Relaxed surfaces of Cd (P63/mmc)

Miller indices refer to the conventional cell with roughly a = 2.9 Å, c = 11.1 Å. A slab's termination, or an adsorbate's site, needn't be the most stable one. Unless it was free, the lattice is the bulk crystal's, which may come from another functional.

A (0001) slab (Cd4), relaxed in r2SCAN+rVV10 with the first 2 atoms held:
4
Lattice="2.9679 0 0 -1.484 2.5703 0 0 0 22.7491" pbc="T T F"
Cd 0 0 9.98
Cd 0 1.714 12.769
Cd 1.484 0.857 7.169
Cd 0 0 15.554

A (10-11) slab (Cd48), relaxed in r2SCAN+rVV10 with the first 18 atoms held:
48
Lattice="2.9679 0 0 0 22.9019 0 0 0 29.4082" pbc="T T F"
Cd 1.484 10.297 12.199
Cd 0 21.748 12.199
Cd 1.484 7.194 13.243
Cd 0 18.645 13.243
Cd 0 4.283 13.452
Cd 1.484 15.734 13.452
Cd 1.484 1.372 13.66
Cd 0 12.823 13.66
Cd 0 9.72 14.704
Cd 1.484 21.171 14.704
Cd 0 6.617 15.748
Cd 1.484 18.068 15.748
Cd 1.484 3.706 15.956
Cd 0 15.157 15.956
Cd 0 0.795 16.165
Cd 1.484 12.246 16.165
Cd 1.484 9.143 17.209
Cd 0 20.594 17.209
Cd 1.484 16.441 8.069
Cd 1.484 3.311 8.215
Cd 0 5.912 8.163
Cd 1.484 8.536 8.227
Cd 0 19.053 8.163
Cd 0 13.814 8.319
Cd 0 0.794 8.414
Cd 0 10.896 9.384
Cd 1.484 21.422 9.525
Cd 0 7.807 10.807
Cd 0 15.861 10.831
Cd 1.484 18.566 10.774
Cd 1.484 5.027 10.883
Cd 1.484 13.155 11.002
Cd 0 2.22 11.115
Cd 1.484 5.77 18.293
Cd 0 17.736 18.406
Cd 0 2.962 18.525
Cd 1.484 0.182 18.601
Cd 0 12.326 18.635
Cd 1.484 15.03 18.577
Cd 0 9.469 19.884
Cd 1.484 19.996 20.024
Cd 1.484 7.195 20.994
Cd 1.484 17.078 21.089
Cd 1.484 2.077 21.246
Cd 0 4.678 21.193
Cd 1.484 11.838 21.245
Cd 0 22.356 21.181
Cd 0 14.45 21.339

A (10-11) slab (Cd64), relaxed in r2SCAN+rVV10 with the first 18 atoms held:
64
Lattice="2.9679 0 0 0 22.9019 0 0 0 34.4176" pbc="T T F"
Cd 0 9.72 14.704
Cd 1.484 21.171 14.704
Cd 0 6.617 15.748
Cd 1.484 18.068 15.748
Cd 1.484 3.706 15.956
Cd 0 15.157 15.956
Cd 0 0.795 16.165
Cd 1.484 12.246 16.165
Cd 1.484 9.143 17.209
Cd 0 20.594 17.209
Cd 1.484 6.04 18.252
Cd 0 17.491 18.252
Cd 0 3.129 18.461
Cd 1.484 14.58 18.461
Cd 1.484 0.218 18.67
Cd 0 11.669 18.67
Cd 0 8.566 19.713
Cd 1.484 20.017 19.713
Cd 1.484 16.273 8.09
Cd 1.484 3.184 8.349
Cd 0 5.784 8.254
Cd 1.484 8.4 8.258
Cd 0 13.676 8.296
Cd 0 18.828 8.283
Cd 0 0.655 8.396
Cd 0 10.788 9.283
Cd 1.484 21.226 9.366
Cd 0 7.697 10.861
Cd 0 15.694 10.859
Cd 1.484 18.378 10.919
Cd 1.484 4.988 10.96
Cd 1.484 13.004 10.953
Cd 0 2.189 11.095
Cd 0 21.757 11.98
Cd 1.484 10.165 12.075
Cd 1.484 7.185 13.35
Cd 0 18.833 13.355
Cd 1.484 1.222 13.549
Cd 0 4.221 13.465
Cd 1.484 15.76 13.457
Cd 0 12.752 13.576
Cd 1.484 16.985 20.842
Cd 0 5.613 20.869
Cd 1.484 2.615 20.953
Cd 0 13.977 20.961
Cd 1.484 10.904 21.063
Cd 0 22.553 21.068
Cd 0 19.572 22.342
Cd 1.484 7.98 22.438
Cd 1.484 4.646 23.323
Cd 0 1.848 23.458
Cd 0 11.36 23.499
Cd 0 16.734 23.464
Cd 1.484 14.043 23.558
Cd 1.484 22.041 23.556
Cd 0 8.511 25.051
Cd 1.484 18.949 25.135
Cd 1.484 6.181 26.022
Cd 0 3.652 26.068
Cd 1.484 10.91 26.134
Cd 1.484 16.062 26.122
Cd 1.484 1.051 26.163
Cd 0 21.337 26.159
Cd 0 13.464 26.327

A (10-13) slab (Cd56), relaxed in r2SCAN+rVV10 with the first 22 atoms held:
56
Lattice="2.9679 0 0 0 27.1275 0 0 0 29.1818" pbc="T T F"
Cd 1.484 4.45 12.3
Cd 0 18.014 12.3
Cd 1.484 7.719 12.476
Cd 0 21.283 12.476
Cd 1.484 10.988 12.653
Cd 0 24.552 12.653
Cd 1.484 0.207 13.534
Cd 0 13.77 13.534
Cd 0 2.989 14.415
Cd 1.484 16.552 14.415
Cd 0 6.258 14.591
Cd 1.484 19.822 14.591
Cd 0 9.527 14.767
Cd 1.484 23.091 14.767
Cd 1.484 12.309 15.648
Cd 0 25.873 15.648
Cd 1.484 1.528 16.529
Cd 0 15.091 16.529
Cd 1.484 4.797 16.705
Cd 0 18.36 16.705
Cd 1.484 8.066 16.882
Cd 0 21.63 16.882
Cd 0 5.054 7.263
Cd 1.484 10.412 7.948
Cd 1.484 13.228 7.939
Cd 1.484 7.528 7.983
Cd 0 0.468 8.195
Cd 0 24.666 8.544
Cd 0 15.651 8.574
Cd 1.484 3.011 8.842
Cd 0 20.403 9.408
Cd 1.484 17.92 9.656
Cd 0 5.965 10.255
Cd 1.484 22.802 10.318
Cd 0 9.228 10.373
Cd 0 12.434 10.493
Cd 1.484 26.33 10.69
Cd 0 1.865 11.325
Cd 1.484 15.143 11.331
Cd 0 10.651 17.857
Cd 1.484 24.5 17.851
Cd 1.484 13.313 18.492
Cd 0 0.082 18.689
Cd 0 3.288 18.809
Cd 0 6.55 18.927
Cd 1.484 16.841 18.864
Cd 1.484 21.723 19.526
Cd 0 19.24 19.774
Cd 1.484 9.505 20.34
Cd 0 14.978 20.638
Cd 0 23.993 20.608
Cd 0 12.047 20.987
Cd 1.484 2.104 21.233
Cd 1.484 4.988 21.199
Cd 1.484 26.415 21.243
Cd 0 7.462 21.918

A (30-32) slab (Cd52), relaxed in r2SCAN+rVV10 with the first 18 atoms held:
52
Lattice="2.9679 0 0 0 33.8687 0 0 0 25.3889" pbc="T T F"
Cd 0 10.249 11.001
Cd 1.484 27.184 11.001
Cd 1.484 18.651 11.424
Cd 0 24.296 11.424
Cd 0 15.764 11.848
Cd 1.484 32.698 11.848
Cd 0 7.232 12.271
Cd 1.484 12.877 12.271
Cd 1.484 4.344 12.694
Cd 0 21.279 12.694
Cd 0 1.457 13.118
Cd 1.484 29.681 13.118
Cd 1.484 9.859 13.541
Cd 0 26.793 13.541
Cd 0 18.261 13.965
Cd 1.484 23.906 13.965
Cd 1.484 15.374 14.388
Cd 0 32.308 14.388
Cd 0 7.935 7.154
Cd 1.484 5.322 7.408
Cd 0 2.704 7.929
Cd 1.484 10.42 8.104
Cd 1.484 30.622 8.069
Cd 0 27.952 8.266
Cd 1.484 25.34 8.448
Cd 0 17.817 8.77
Cd 0 22.845 8.795
Cd 1.484 20.372 8.924
Cd 0 33.082 9.124
Cd 1.484 15.31 9.196
Cd 0 12.78 9.294
Cd 1.484 7.76 9.823
Cd 0 4.924 10.148
Cd 1.484 1.723 10.41
Cd 0 30.029 10.659
Cd 0 12.528 14.73
Cd 1.484 6.965 14.978
Cd 0 3.765 15.241
Cd 1.484 0.928 15.566
Cd 0 29.777 16.095
Cd 1.484 27.247 16.192
Cd 0 9.475 16.264
Cd 1.484 22.185 16.464
Cd 0 19.713 16.594
Cd 0 24.74 16.619
Cd 1.484 17.218 16.941
Cd 0 14.606 17.123
Cd 1.484 11.936 17.32
Cd 1.484 32.137 17.285
Cd 0 5.984 17.459
Cd 1.484 3.367 17.981
Cd 0 0.754 18.235

A (10-12) slab (Cd28), relaxed in r2SCAN+rVV10 with the first 15 atoms held:
28
Lattice="2.9679 0 0 0 12.2859 0 0 0 30.3323" pbc="T T F"
Cd 0 1.1 11.47
Cd 1.484 3.992 11.859
Cd 0 10.135 11.859
Cd 0 6.884 12.248
Cd 1.484 0.024 13.804
Cd 0 2.917 14.193
Cd 1.484 9.06 14.193
Cd 1.484 5.809 14.583
Cd 0 11.235 16.139
Cd 1.484 1.841 16.528
Cd 0 7.984 16.528
Cd 0 4.733 16.917
Cd 1.484 10.159 18.473
Cd 0 0.766 18.862
Cd 1.484 6.909 18.862
Cd 1.484 6.788 7.088
Cd 0 0.471 7.338
Cd 0 9.404 7.595
Cd 1.484 2.496 9.035
Cd 0 5.153 9.253
Cd 1.484 11.291 9.559
Cd 1.484 8.002 9.983
Cd 1.484 3.551 19.29
Cd 0 10.34 21.114
Cd 0 5.643 21.15
Cd 1.484 0.495 21.626
Cd 0 2.946 22.017
Cd 1.484 8.003 21.988

A (30-31) slab (Cd48), relaxed in r2SCAN+rVV10 with the first 19 atoms held:
48
Lattice="2.9679 0 0 1.484 33.5748 0 0 0 25.0581" pbc="T T F"
Cd 1.484 19.143 10.607
Cd 2.968 10.732 10.821
Cd 1.484 2.322 11.034
Cd 2.968 16.296 11.248
Cd 1.484 30.269 11.461
Cd 2.968 21.859 11.675
Cd 1.484 13.448 11.888
Cd 2.968 27.422 12.102
Cd 2.968 7.82 12.315
Cd 2.968 32.985 12.529
Cd 1.484 24.574 12.743
Cd 1.484 4.973 12.956
Cd 2.968 18.946 13.17
Cd 1.484 10.536 13.383
Cd 2.968 2.126 13.597
Cd 1.484 16.099 13.81
Cd 2.968 30.072 14.024
Cd 1.484 21.662 14.238
Cd 2.968 13.252 14.451
Cd 2.968 8.582 7.248
Cd 1.484 5.823 7.603
Cd 2.968 3.184 7.972
Cd 2.968 18.975 7.99
Cd 1.484 11.121 8.11
Cd 1.484 0.694 8.542
Cd 1.484 16.333 8.519
Cd 1.484 21.63 8.729
Cd 1.484 31.79 8.84
Cd 2.968 29.186 8.928
Cd 2.968 13.665 9.064
Cd 1.484 26.675 9.519
Cd 2.968 24.128 9.66
Cd 1.484 8.042 9.83
Cd 2.968 5.209 10.347
Cd 1.484 27.083 14.697
Cd 2.968 24.245 15.226
Cd 1.484 32.575 15.235
Cd 2.968 6.072 15.417
Cd 1.484 8.581 15.684
Cd 1.484 3.477 15.818
Cd 1.484 18.904 16
Cd 2.968 16.274 16.507
Cd 2.968 11.021 16.559
Cd 1.484 29.429 16.714
Cd 2.968 21.444 17.014
Cd 1.484 13.687 17.079
Cd 2.968 26.738 17.436
Cd 1.484 24.042 17.854

A (20-21) slab (Cd32), relaxed in r2SCAN+rVV10 with the first 12 atoms held:
32
Lattice="2.9679 0 0 1.484 22.4651 0 0 0 24.4872" pbc="T T F"
Cd 1.484 5.249 10.382
Cd 2.968 2.379 10.914
Cd 1.484 10.791 11.02
Cd 2.968 19.204 11.126
Cd 1.484 16.334 11.658
Cd 2.968 13.465 12.19
Cd 1.484 21.877 12.297
Cd 1.484 7.824 12.403
Cd 2.968 4.955 12.935
Cd 1.484 2.085 13.467
Cd 2.968 10.497 13.574
Cd 1.484 18.91 13.68
Cd 1.484 8.461 7.278
Cd 2.968 5.866 7.663
Cd 1.484 3.291 7.851
Cd 2.968 10.905 8.182
Cd 2.968 0.838 8.364
Cd 1.484 18.296 8.509
Cd 2.968 20.85 8.6
Cd 2.968 15.814 9.002
Cd 1.484 13.298 9.283
Cd 2.968 8.135 9.935
Cd 2.968 15.839 14.225
Cd 1.484 13.031 14.662
Cd 2.968 21.449 15.008
Cd 2.968 8.154 15.439
Cd 1.484 5.639 15.537
Cd 2.968 3.075 15.83
Cd 2.968 18.237 16.254
Cd 1.484 10.514 16.576
Cd 1.484 15.654 16.975
Cd 2.968 13.056 17.344

A (20-23) slab (Cd36), relaxed in r2SCAN+rVV10 with the first 12 atoms held:
36
Lattice="2.9679 0 0 1.484 23.6121 0 0 0 24.806" pbc="T T F"
Cd 2.968 10.547 10.834
Cd 2.968 1.518 11.34
Cd 1.484 4.434 11.441
Cd 2.968 7.351 11.543
Cd 1.484 21.933 12.049
Cd 1.484 12.904 12.555
Cd 2.968 15.82 12.656
Cd 1.484 18.737 12.757
Cd 1.484 9.708 13.263
Cd 1.484 0.678 13.77
Cd 2.968 3.595 13.871
Cd 1.484 6.511 13.972
Cd 1.485 14.207 7.347
Cd 2.969 16.857 7.32
Cd 1.485 19.45 7.684
Cd 1.484 11.32 8.231
Cd 2.967 0.475 8.433
Cd 1.484 3.001 8.648
Cd 2.968 5.619 8.847
Cd 1.484 8.297 8.971
Cd 2.968 21.705 9.299
Cd 2.968 13.554 10.015
Cd 1.484 16.199 10.027
Cd 2.968 18.847 10.273
Cd 2.971 21.513 14.807
Cd 2.967 12 15.001
Cd 1.485 14.746 15.118
Cd 1.488 19.164 15.674
Cd 2.969 8.331 15.794
Cd 2.968 0.16 16.39
Cd 1.484 2.759 16.512
Cd 2.968 5.361 16.534
Cd 2.971 16.948 16.753
Cd 1.485 10.356 17.208
Cd 2.97 12.586 18.301
Cd 1.486 15.074 18.396

A (10-11) slab (Cd24), relaxed in r2SCAN+rVV10 with the first 8 atoms held:
24
Lattice="2.9679 0 0 1.484 11.451 0 0 0 28.3646" pbc="T T F"
Cd 1.484 10.297 12.199
Cd 1.484 7.194 13.243
Cd 2.968 4.283 13.452
Cd 1.484 1.372 13.66
Cd 2.968 9.72 14.704
Cd 2.968 6.617 15.748
Cd 1.484 3.706 15.956
Cd 2.968 0.795 16.165
Cd 2.968 0.543 8.037
Cd 2.968 5.483 8.062
Cd 1.484 8.009 8.098
Cd 1.484 2.985 8.184
Cd 2.968 10.119 9.635
Cd 2.968 7.335 10.753
Cd 1.484 4.686 10.858
Cd 2.968 1.939 11.009
Cd 1.484 8.959 17.288
Cd 2.968 2.937 18.468
Cd 1.484 5.954 18.479
Cd 2.968 11.437 18.524
Cd 2.968 8.321 20.027
Cd 2.968 4.807 20.971
Cd 1.484 2.074 21.109
Cd 1.484 10.82 21.079

A (30-32) slab (Cd52), relaxed in r2SCAN+rVV10 with the first 20 atoms held:
52
Lattice="2.9679 0 0 0 33.8687 0 0 0 25.8123" pbc="T T F"
Cd 0 2.237 11.001
Cd 1.484 30.461 11.001
Cd 1.484 10.639 11.424
Cd 0 27.574 11.424
Cd 0 19.042 11.848
Cd 1.484 24.686 11.848
Cd 1.484 16.154 12.271
Cd 0 33.088 12.271
Cd 1.484 7.622 12.694
Cd 0 13.267 12.694
Cd 0 4.735 13.118
Cd 1.484 21.669 13.118
Cd 1.484 1.847 13.541
Cd 0 30.071 13.541
Cd 0 10.249 13.965
Cd 1.484 27.184 13.965
Cd 1.484 18.651 14.388
Cd 0 24.296 14.388
Cd 0 15.764 14.812
Cd 1.484 32.698 14.812
Cd 1.484 8.697 7.538
Cd 1.484 3.657 7.692
Cd 0 6.165 7.734
Cd 0 1.241 8.137
Cd 0 30.63 8.29
Cd 0 10.985 8.63
Cd 1.484 28.096 8.702
Cd 0 25.568 8.926
Cd 1.484 18.189 9.195
Cd 0 20.689 9.31
Cd 1.484 23.12 9.272
Cd 1.484 33.028 9.489
Cd 0 15.73 9.577
Cd 1.484 13.258 9.831
Cd 0 8.093 10.227
Cd 1.484 5.215 10.486
Cd 1.484 12.87 15.146
Cd 0 7.41 15.484
Cd 1.484 4.136 15.66
Cd 0 21.384 15.932
Cd 0 1.308 15.994
Cd 1.484 29.722 16.347
Cd 1.484 9.983 16.736
Cd 0 27.016 16.671
Cd 0 17.984 17.024
Cd 1.484 24.26 16.987
Cd 1.484 15.246 17.515
Cd 0 32.207 17.536
Cd 0 12.54 17.761
Cd 1.484 6.208 17.902
Cd 0 3.544 18.434
Cd 1.484 0.845 18.594

A (10-10) slab (Cd24), relaxed in r2SCAN+rVV10 with the first 10 atoms held:
24
Lattice="2.9679 0 0 0 11.1588 0 0 0 28.9449" pbc="T T F"
Cd 1.484 2.79 11.474
Cd 0 8.369 12.331
Cd 1.484 0 13.187
Cd 1.484 5.579 13.187
Cd 0 2.79 14.044
Cd 1.484 8.369 14.901
Cd 0 0 15.758
Cd 0 5.579 15.758
Cd 1.484 2.79 16.614
Cd 0 8.369 17.471
Cd 0 8.369 7.254
Cd 1.484 5.603 7.853
Cd 1.484 11.135 7.853
Cd 0 2.79 8.558
Cd 1.484 8.369 9.857
Cd 0 0.083 10.556
Cd 0 5.496 10.556
Cd 1.484 5.663 18.389
Cd 1.484 11.075 18.389
Cd 0 2.79 19.088
Cd 1.484 8.369 20.387
Cd 0 0.024 21.092
Cd 0 5.555 21.092
Cd 1.484 2.79 21.691

A (10-13) slab (Cd28), relaxed in r2SCAN+rVV10 with the first 10 atoms held:
28
Lattice="2.9679 0 0 1.484 13.5638 0 0 0 29.0056" pbc="T T F"
Cd 2.968 0.347 11.595
Cd 1.484 3.129 12.476
Cd 2.968 5.911 13.357
Cd 2.968 9.18 13.534
Cd 2.968 12.449 13.71
Cd 2.968 1.668 14.591
Cd 1.484 4.45 15.472
Cd 1.484 7.719 15.648
Cd 1.484 10.988 15.824
Cd 1.484 0.207 16.705
Cd 2.968 3.253 7.25
Cd 1.484 5.807 7.851
Cd 1.484 13.562 8.037
Cd 2.968 8.269 8.644
Cd 2.968 11.177 8.877
Cd 1.484 2.042 9.622
Cd 2.968 4.7 10.355
Cd 1.484 7.407 11.187
Cd 1.484 10.709 11.417
Cd 2.968 2.869 17.64
Cd 2.968 6.256 17.867
Cd 2.968 9.433 17.872
Cd 1.484 12.087 18.71
Cd 1.484 1.402 19.909
Cd 1.484 4.566 19.924
Cd 1.484 7.933 20.142
Cd 2.968 10.46 21.012
Cd 1.484 13.03 21.673

A (31-40) slab (Cd60), relaxed in r2SCAN+rVV10 with the first 22 atoms held:
60
Lattice="11.1588 0 0 0 10.7009 0 0 0 25.3106" pbc="T T F"
Cd 8.369 3.293 10.754
Cd 2.79 7.82 10.992
Cd 0 1.646 11.23
Cd 5.579 1.646 11.23
Cd 8.369 6.174 11.467
Cd 2.79 0 11.705
Cd 0 4.527 11.942
Cd 5.579 4.527 11.942
Cd 8.369 9.055 12.18
Cd 2.79 2.881 12.418
Cd 0 7.408 12.655
Cd 5.579 7.408 12.655
Cd 8.369 1.235 12.893
Cd 2.79 5.762 13.131
Cd 0 10.289 13.368
Cd 5.579 10.289 13.368
Cd 8.369 4.116 13.606
Cd 2.79 8.643 13.843
Cd 0 2.469 14.081
Cd 5.579 2.469 14.081
Cd 8.369 6.997 14.319
Cd 2.79 0.823 14.556
Cd 8.369 10.274 7.286
Cd 5.62 8.858 7.671
Cd 11.118 8.858 7.671
Cd 8.369 2.434 7.911
Cd 2.79 7.442 8.038
Cd 5.64 0.99 8.24
Cd 11.099 0.99 8.24
Cd 2.79 10.264 8.524
Cd 8.369 5.262 8.583
Cd 0.038 3.771 8.944
Cd 5.542 3.771 8.944
Cd 2.79 2.305 9.233
Cd 8.369 8.101 9.172
Cd 0.038 6.592 9.545
Cd 5.541 6.592 9.545
Cd 2.79 5.052 9.985
Cd 8.369 0.344 10.141
Cd 0.089 9.48 10.54
Cd 5.49 9.48 10.54
Cd 5.668 5.337 14.771
Cd 11.07 5.337 14.771
Cd 2.79 3.772 15.17
Cd 8.369 9.765 15.325
Cd 5.618 8.224 15.766
Cd 11.12 8.224 15.766
Cd 8.369 1.81 16.077
Cd 2.79 6.716 16.139
Cd 5.617 0.345 16.367
Cd 11.121 0.345 16.367
Cd 2.79 9.555 16.727
Cd 8.369 4.552 16.787
Cd 0.06 3.126 17.07
Cd 5.519 3.126 17.07
Cd 8.369 7.375 17.273
Cd 2.79 1.682 17.4
Cd 0.041 5.958 17.64
Cd 5.538 5.958 17.64
Cd 2.79 4.543 18.025

A (11-25) slab (Cd36), relaxed in r2SCAN+rVV10 with the first 14 atoms held:
36
Lattice="5.1406 0 0 2.5703 13.4004 0 0 0 25.1925" pbc="T T F"
Cd 5.997 7.791 10.588
Cd 5.141 10.935 10.897
Cd 1.714 0.68 11.206
Cd 2.57 3.824 11.515
Cd 3.427 6.969 11.824
Cd 2.57 10.114 12.133
Cd 6.854 13.258 12.442
Cd 5.141 3.003 12.751
Cd 5.997 6.147 13.06
Cd 5.141 9.292 13.369
Cd 4.284 12.437 13.678
Cd 2.57 2.181 13.986
Cd 3.427 5.326 14.295
Cd 2.57 8.47 14.604
Cd 2.814 2.012 7.68
Cd 5.407 3.426 7.779
Cd 5.404 6.467 7.932
Cd 0.41 0.407 7.995
Cd 5.443 9.494 8.185
Cd 2.803 4.949 8.256
Cd 2.907 7.96 8.403
Cd 5.52 12.525 8.431
Cd 2.857 10.934 8.852
Cd 4.266 1.761 10.221
Cd 5.13 4.83 10.422
Cd 6.775 11.433 14.778
Cd 5.149 1.073 14.961
Cd 5.026 8.392 16.555
Cd 2.419 3.838 16.769
Cd 5.028 5.396 16.829
Cd 2.488 0.901 16.914
Cd 2.42 6.801 16.958
Cd 4.997 11.33 17.191
Cd 2.455 9.853 17.28
Cd 2.495 12.83 17.43
Cd 4.996 2.521 17.502

A (10-14) slab (Cd28), relaxed in r2SCAN+rVV10 with the first 9 atoms held:
28
Lattice="2.9679 0 0 0 15.173 0 0 0 26.9819" pbc="T T F"
Cd 0 11.419 11.601
Cd 1.484 3.252 12.231
Cd 1.484 6.465 12.861
Cd 1.484 14.051 12.861
Cd 1.484 9.678 13.491
Cd 0 1.511 14.121
Cd 0 4.723 14.751
Cd 0 12.31 14.751
Cd 0 7.936 15.381
Cd 0 4.463 7.461
Cd 0 14.883 7.523
Cd 0 11.961 7.644
Cd 1.484 6.846 8.404
Cd 1.484 2.123 8.512
Cd 1.484 9.782 8.89
Cd 1.484 13.435 9.91
Cd 0 5.075 10.483
Cd 0 0.817 10.89
Cd 0 8.257 10.981
Cd 1.484 14.783 16.023
Cd 1.484 2.754 16.439
Cd 1.484 10.538 16.589
Cd 1.484 6.969 17.839
Cd 0 4.516 18.361
Cd 0 13.905 18.448
Cd 0 1.579 18.961
Cd 0 9.228 19.011
Cd 1.484 11.674 19.571

A (31-42) slab (Cd60), relaxed in r2SCAN+rVV10 with the first 24 atoms held:
60
Lattice="10.7009 0 0 -4.9389 11.2495 0 0 0 25.2225" pbc="T T F"
Cd -3.293 7.639 10.726
Cd -1.646 4.812 10.843
Cd 1.235 10.436 10.843
Cd 0 1.984 10.961
Cd 4.527 7.549 11.433
Cd 6.174 4.721 11.551
Cd -1.646 10.346 11.551
Cd 7.82 1.894 11.668
Cd 1.646 7.458 12.14
Cd 3.293 4.631 12.258
Cd 6.174 10.256 12.258
Cd 4.939 1.803 12.376
Cd -1.235 7.368 12.847
Cd 0.412 4.541 12.965
Cd 3.293 10.165 12.965
Cd 2.058 1.713 13.083
Cd 6.585 7.278 13.554
Cd 8.231 4.45 13.672
Cd 0.412 10.075 13.672
Cd 9.878 1.623 13.79
Cd 3.704 7.187 14.261
Cd 5.35 4.36 14.379
Cd -2.469 9.985 14.379
Cd 6.997 1.532 14.497
Cd 0.46 8.981 7.487
Cd 9.799 0.592 7.783
Cd -0.962 5.688 7.948
Cd -2.372 8.344 7.91
Cd 6.946 0.13 8.112
Cd 0.443 3.099 8.12
Cd 6.87 5.46 8.529
Cd 5.44 8.077 8.496
Cd 8.224 2.874 8.569
Cd 4.014 0.003 8.68
Cd 2.586 7.818 8.96
Cd 4.085 5.212 9.228
Cd 5.484 2.552 9.317
Cd -3.683 10.692 9.29
Cd 2.713 2.344 9.997
Cd 1.286 5.168 9.966
Cd -0.332 7.772 10.094
Cd 4.075 10.316 10.115
Cd 2.452 4.066 14.983
Cd 4.061 1.466 15.165
Cd 1.005 6.799 15.314
Cd 5.338 9.601 15.306
Cd -1.787 6.566 15.88
Cd 2.511 9.514 15.898
Cd 1.037 0.863 16.108
Cd -0.226 3.819 16.161
Cd -0.277 9.177 16.533
Cd 8.922 0.905 16.598
Cd 7.685 3.847 16.636
Cd 6.053 6.604 16.585
Cd 3.368 5.861 17.108
Cd -3.122 8.991 17.14
Cd 6.108 0.602 17.226
Cd 5.071 3.458 17.518
Cd 2.287 2.96 17.705
Cd 3.302 0.206 17.838

A (21-30) slab (Cd44), relaxed in r2SCAN+rVV10 with the first 14 atoms held:
44
Lattice="7.8523 0 0 0 11.1588 0 0 0 24.7424" pbc="T T F"
Cd 3.365 2.79 10.752
Cd 5.048 8.369 11.076
Cd 6.731 0 11.4
Cd 6.731 5.579 11.4
Cd 0.561 2.79 11.724
Cd 2.244 8.369 12.047
Cd 3.926 0 12.371
Cd 3.926 5.579 12.371
Cd 5.609 2.79 12.695
Cd 7.291 8.369 13.019
Cd 1.122 0 13.343
Cd 1.122 5.579 13.343
Cd 2.804 2.79 13.667
Cd 4.487 8.369 13.99
Cd 0.714 8.369 7.24
Cd 2.098 5.589 7.52
Cd 2.098 11.149 7.52
Cd 3.528 2.79 7.776
Cd 5.796 8.369 8.193
Cd 0.725 2.79 8.314
Cd 7.216 5.629 8.38
Cd 7.216 11.109 8.38
Cd 2.999 8.369 8.929
Cd 4.471 0.036 9.206
Cd 4.471 5.543 9.206
Cd 6.023 2.79 9.515
Cd 0.139 8.369 10.181
Cd 1.689 0.085 10.454
Cd 1.689 5.494 10.454
Cd 6.163 5.665 14.288
Cd 6.163 11.073 14.288
Cd 7.713 2.79 14.562
Cd 1.83 8.369 15.227
Cd 3.381 5.616 15.536
Cd 3.381 11.122 15.536
Cd 4.853 2.79 15.814
Cd 0.637 0.05 16.362
Cd 0.637 5.529 16.362
Cd 7.127 8.369 16.428
Cd 2.056 2.79 16.549
Cd 4.324 8.369 16.966
Cd 5.754 0.01 17.223
Cd 5.754 5.57 17.223
Cd 7.138 2.79 17.502

A (11-25) slab (Cd72), relaxed in r2SCAN+rVV10 with the first 26 atoms held:
72
Lattice="10.2811 0 0 2.5703 13.4004 0 0 0 25.5014" pbc="T T F"
Cd 5.141 10.935 10.897
Cd 10.281 10.935 10.897
Cd 1.714 0.68 11.206
Cd 6.854 0.68 11.206
Cd 2.57 3.824 11.515
Cd 7.711 3.824 11.515
Cd 3.427 6.969 11.824
Cd 8.568 6.969 11.824
Cd 2.57 10.114 12.133
Cd 7.711 10.114 12.133
Cd 6.854 13.258 12.442
Cd 11.995 13.258 12.442
Cd 5.141 3.003 12.751
Cd 10.281 3.003 12.751
Cd 5.997 6.147 13.06
Cd 11.138 6.147 13.06
Cd 5.141 9.292 13.369
Cd 10.281 9.292 13.369
Cd 4.284 12.437 13.678
Cd 9.424 12.437 13.678
Cd 2.57 2.181 13.986
Cd 7.711 2.181 13.986
Cd 3.427 5.326 14.295
Cd 8.568 5.326 14.295
Cd 2.57 8.47 14.604
Cd 7.711 8.47 14.604
Cd 7.956 2.077 7.734
Cd 10.615 3.465 7.833
Cd 0.404 0.495 7.976
Cd 5.427 3.468 8.02
Cd 5.405 6.545 8.076
Cd 10.542 6.565 8.055
Cd 7.982 5.02 8.195
Cd 5.428 9.534 8.202
Cd 10.554 9.561 8.23
Cd 2.894 8.036 8.446
Cd 8.02 8.027 8.4
Cd 5.475 12.568 8.521
Cd 10.609 12.62 8.465
Cd 5.441 0.592 8.596
Cd 2.771 5.06 8.602
Cd 2.87 2.113 8.735
Cd 2.836 11.013 8.786
Cd 7.959 11.004 8.91
Cd 9.41 1.784 10.258
Cd 5.154 4.902 10.531
Cd 10.239 4.897 10.461
Cd 6.083 7.976 10.728
Cd 11.209 7.965 10.733
Cd 6.783 11.441 14.768
Cd 11.909 11.43 14.773
Cd 5.183 1.108 15.04
Cd 10.268 1.103 14.971
Cd 6.012 4.221 15.243
Cd 10.033 8.402 16.591
Cd 4.875 8.393 16.715
Cd 2.27 3.893 16.766
Cd 2.37 0.945 16.899
Cd 9.981 5.413 16.905
Cd 2.236 6.838 16.981
Cd 7.383 6.786 17.037
Cd 4.817 11.37 17.055
Cd 9.972 11.379 17.102
Cd 7.439 0.986 17.307
Cd 7.438 9.845 17.272
Cd 2.283 9.872 17.299
Cd 7.45 12.841 17.447
Cd 12.587 12.861 17.426
Cd 9.994 2.538 17.481
Cd 4.736 5.511 17.526
Cd 4.807 2.54 17.668
Cd 7.465 3.928 17.768

A (10-14) slab (Cd28), relaxed in r2SCAN+rVV10 with the first 10 atoms held:
28
Lattice="2.9679 0 0 0 15.173 0 0 0 27.612" pbc="T T F"
Cd 0 14.902 11.601
Cd 1.484 6.735 12.231
Cd 1.484 2.362 12.861
Cd 1.484 9.948 12.861
Cd 1.484 13.161 13.491
Cd 0 4.994 14.121
Cd 0 0.62 14.751
Cd 0 8.207 14.751
Cd 0 11.419 15.381
Cd 1.484 3.252 16.011
Cd 0 2.874 7.248
Cd 0 0.043 7.429
Cd 1.484 5.137 8.311
Cd 1.484 13.344 9.092
Cd 1.484 9.751 9.456
Cd 0 7.261 9.649
Cd 1.484 1.644 9.769
Cd 0 4.146 10.919
Cd 0 11.757 11.057
Cd 1.484 6.376 16.628
Cd 1.484 13.896 16.578
Cd 1.484 9.592 17.15
Cd 0 1.656 18.096
Cd 0 4.593 18.794
Cd 0 12.227 18.852
Cd 0 7.577 19.117
Cd 1.484 14.745 19.601
Cd 1.484 9.952 20.208
